Relaxed structures: Fm-3m ThO2(111) on Fd-3m Ge(111)

1 cell of ThO2(111) on 1 of Ge(111), with [1-10] along [10-1]; the film is strained by +1.2% and +1.2% in the plane and −1.4% along its normal. The learned potential PET-MAD placed the film on the substrate, for up to three pairs of terminations. DFT then relaxed up to 6 Å on each side of the interface, with the rest of the substrate held and the rest of the film rigid, and the same atoms of each slab alone.

The interface (14 Ge, 1 H, 12 O and 6 Th atoms), relaxed in r2SCAN+rVV10:
33
Lattice="4.0008 0 0 -2.0004 3.4648 0 0 0 56" pbc="T T F"
H 2.011 1.156 7.036
Ge 2.009 1.157 8.578
Ge 0.008 2.312 9.357
Ge 0.007 2.311 11.802
Ge 0.007 0.001 12.624
Ge 0 0 15.073
Ge 2 1.155 15.89
Ge 2 1.155 18.34
Ge 0 2.31 19.156
Ge 0 2.31 21.606
Ge 0 0 22.423
Ge -1.991 3.459 24.884
Ge 2.008 1.151 25.696
Ge 1.995 1.16 28.178
Ge -0.007 2.316 28.913
O 3.971 0.033 31.562
Th -0.028 2.342 32.308
O 1.973 1.187 33.113
O -0.027 2.341 34.672
Th 1.974 1.186 35.477
O 3.975 0.031 36.266
O 1.975 1.185 37.885
Th 3.976 0.03 38.67
O -0.025 2.34 39.456
O 3.976 0.03 41.068
Th -0.025 2.34 41.853
O 1.976 1.185 42.639
O -0.025 2.34 44.251
Th 1.972 1.185 45.047
O 3.976 0.03 45.848
O 1.974 1.188 47.354
Th 3.972 0.029 48.176
O -0.03 2.342 48.877

The strained slab of Fm-3m ThO2(111) alone (12 O and 6 Th atoms), relaxed in r2SCAN+rVV10:
18
Lattice="4.0008 0 0 -2.0004 3.4648 0 0 0 30.24" pbc="T T F"
O 3.986 0.024 6.458
Th -0.014 2.333 7.185
O 1.985 1.179 7.993
O -0.015 2.333 9.528
Th 1.985 1.179 10.339
O 3.985 0.024 11.129
O 1.985 1.179 12.746
Th 3.985 0.024 13.531
O -0.015 2.333 14.317
O 3.985 0.024 15.929
Th -0.016 2.333 16.714
O 1.985 1.179 17.5
O -0.015 2.334 19.112
Th 1.982 1.179 19.908
O 3.986 0.023 20.709
O 1.984 1.182 22.214
Th 3.982 0.023 23.037
O -0.02 2.335 23.737
